Relaxed surfaces of LaBO3 (Pnma)

Miller indices refer to the conventional cell with roughly a = 5.9 Å, b = 5.1 Å, c = 8.3 Å. A slab's termination, or an adsorbate's site, needn't be the most stable one. Unless it was free, the lattice is the bulk crystal's, which may come from another functional.

A (011) slab (12 B, 12 La and 36 O atoms), relaxed in r2SCAN:
60
Lattice="5.8678 0 0 0 9.7164 0 0 0 27.2492" pbc="T T F"
O 5.127 0.299 7.891
O 3.675 5.157 7.891
La 4.373 2.694 8.081
La 4.429 7.552 8.081
O 0.469 3.853 8.597
O 2.465 8.711 8.597
O 2.448 1.451 8.654
O 0.486 6.309 8.654
B 2.454 0.206 9.233
B 5.328 0.289 9.236
B 0.48 5.065 9.233
B 3.474 5.147 9.236
O 3.431 3.956 9.938
O 5.371 8.814 9.938
O 5.301 1.458 9.979
O 3.501 6.316 9.979
O 2.402 0.173 10.63
O 0.532 5.032 10.63
La 1.485 2.609 10.726
La 1.449 7.467 10.726
La 4.343 0.085 12.172
La 4.459 4.943 12.172
O 3.461 2.564 12.284
O 5.341 7.422 12.284
O 0.54 1.201 12.849
O 2.394 6.059 12.849
O 0.5 3.573 12.97
O 2.434 8.432 12.97
B 0.48 2.348 13.592
B 2.454 7.206 13.592
B 3.414 2.51 13.657
B 5.388 7.369 13.657
O 3.434 1.285 14.279
O 5.368 6.143 14.279
O 3.474 3.658 14.4
O 5.328 8.516 14.4
O 0.527 2.294 14.965
O 2.407 7.153 14.965
La 1.409 4.773 15.077
La 1.525 9.631 15.077
La 4.419 2.249 16.523
La 4.383 7.108 16.523
O 5.336 4.685 16.62
O 3.466 9.543 16.62
O 0.497 0.902 17.311
O 2.367 3.4 17.27
O 2.437 5.76 17.311
O 0.567 8.259 17.27
B 2.394 4.569 18.013
B 5.388 4.652 18.016
B 0.54 9.427 18.013
B 3.414 9.51 18.016
O 5.382 3.407 18.595
O 3.419 8.266 18.595
O 3.403 1.005 18.652
O 5.399 5.863 18.652
La 1.439 2.164 19.168
La 1.495 7.022 19.168
O 2.193 4.559 19.359
O 0.741 9.417 19.359
